Relaxed structures: Fm-3m Rb2PtCl6(111) on R3m Sb2TeSe2(0001)

1 cell of Rb2PtCl6(111) on 3 of Sb2TeSe2(0001), with [1-10] along [10-10]; the film is strained by +2.4% and +2.4% in the plane and −1.3% along its normal. The learned potential PET-MAD placed the film on the substrate, for up to three pairs of terminations. DFT then relaxed up to 6 Å on each side of the interface, with the rest of the substrate held and the rest of the film rigid, and the same atoms of each slab alone.

The interface (24 Cl, 4 Pt, 8 Rb, 18 Sb, 18 Se and 9 Te atoms), relaxed in r2SCAN+rVV10:
81
Lattice="0 7.1247 0 -6.1702 -3.5624 0 0 0 64" pbc="T T F"
Se -6.165 -1.188 7.209
Se -4.108 2.375 7.209
Se -2.052 5.937 7.209
Sb -4.111 0 8.704
Sb -6.168 3.562 8.704
Sb -2.054 3.562 8.704
Se -6.165 1.19 10.535
Se -2.051 1.19 10.535
Se -4.108 4.752 10.535
Sb -2.057 -1.187 12.383
Sb -4.114 2.375 12.383
Sb 0 2.375 12.383
Te -4.114 0 14.153
Te 0 0 14.153
Te -2.057 3.562 14.153
Se -4.114 -2.375 17.141
Se -2.057 1.187 17.141
Se 0 4.75 17.141
Sb -2.057 -1.187 18.648
Sb -4.114 2.375 18.648
Sb 0 2.375 18.648
Se -4.114 0 20.455
Se 0 0 20.455
Se -2.057 3.562 20.455
Sb -4.114 -2.375 22.302
Sb -2.057 1.187 22.302
Sb 0 4.75 22.302
Te -2.057 -1.187 24.072
Te -4.114 2.375 24.072
Te 0 2.375 24.072
Se -4.114 0 27.06
Se 0 0 27.06
Se -2.057 3.562 27.06
Sb -4.114 -2.375 28.567
Sb -2.057 1.187 28.567
Sb 0 4.75 28.567
Se -2.064 -1.183 30.39
Se -4.106 2.379 30.39
Se -0.001 2.366 30.391
Sb -4.107 0.033 32.229
Sb -0.034 -0.013 32.229
Sb -2.032 3.541 32.229
Te -4.115 -2.376 33.944
Te -6.169 1.186 34.029
Te -2.056 1.189 34.003
Cl -1.094 -0.471 37.237
Cl -3.98 1.21 37.236
Cl -1.084 2.866 37.233
Rb -4.109 -2.357 37.546
Pt -2.052 1.203 38.568
Cl -3.007 -0.436 39.943
Cl -0.154 1.197 39.942
Cl -2.995 2.851 39.941
Rb -6.166 1.201 39.99
Rb -2.05 1.199 42.809
Cl -5.21 -0.463 42.863
Cl -5.199 2.856 42.861
Cl -1.912 4.769 42.861
Pt -6.165 1.201 44.197
Cl -4.247 1.191 45.53
Cl -0.957 3.103 45.531
Cl -0.946 6.428 45.532
Rb -4.109 -2.364 45.583
Rb -6.163 1.199 48.415
Cl -6.026 -2.356 48.466
Cl -3.142 -0.706 48.466
Cl -3.153 3.1 48.468
Pt -4.109 -2.362 49.802
Cl -5.059 -0.697 51.138
Cl -5.07 3.103 51.136
Cl -2.19 4.753 51.136
Rb -2.052 1.198 51.188
Rb -4.103 -2.361 54.026
Cl -1.101 -0.449 54.096
Cl -3.956 1.202 54.096
Cl -1.095 2.848 54.092
Pt -2.049 1.202 55.456
Rb -6.168 1.197 56.634
Cl -3.014 -0.46 56.788
Cl -0.13 1.198 56.789
Cl -3.006 2.867 56.789

The strained slab of Fm-3m Rb2PtCl6(111) alone (24 Cl, 4 Pt and 8 Rb atoms), relaxed in r2SCAN+rVV10:
36
Lattice="0 7.1247 0 -6.1702 -3.5624 0 0 0 33.6" pbc="T T F"
Cl -1.083 -0.471 7.037
Cl -3.961 1.194 7.038
Cl -1.08 2.854 7.039
Rb -4.099 4.752 7.171
Pt -2.041 1.192 8.362
Cl -2.996 -0.459 9.718
Cl -0.135 1.189 9.719
Cl -2.993 2.843 9.72
Rb -6.157 1.189 9.759
Rb -2.044 1.187 12.612
Cl -5.204 -0.475 12.666
Cl -5.193 2.843 12.664
Cl -1.907 4.756 12.664
Pt -6.159 1.188 14
Cl -4.241 1.178 15.333
Cl -0.951 3.09 15.334
Cl -0.94 6.415 15.335
Rb -4.103 4.748 15.386
Rb -6.157 1.187 18.218
Cl -6.02 -2.369 18.269
Cl -3.136 -0.719 18.269
Cl -3.147 3.087 18.271
Pt -4.103 4.75 19.605
Cl -5.053 -0.71 20.941
Cl -5.064 3.09 20.939
Cl -2.184 4.74 20.939
Rb -2.046 1.185 20.991
Rb -4.097 4.751 23.829
Cl -1.095 -0.462 23.899
Cl -3.95 1.189 23.899
Cl -1.089 2.835 23.895
Pt -2.043 1.189 25.259
Rb -6.162 1.184 26.437
Cl -3.008 -0.473 26.591
Cl -0.124 1.185 26.592
Cl -3 2.854 26.592
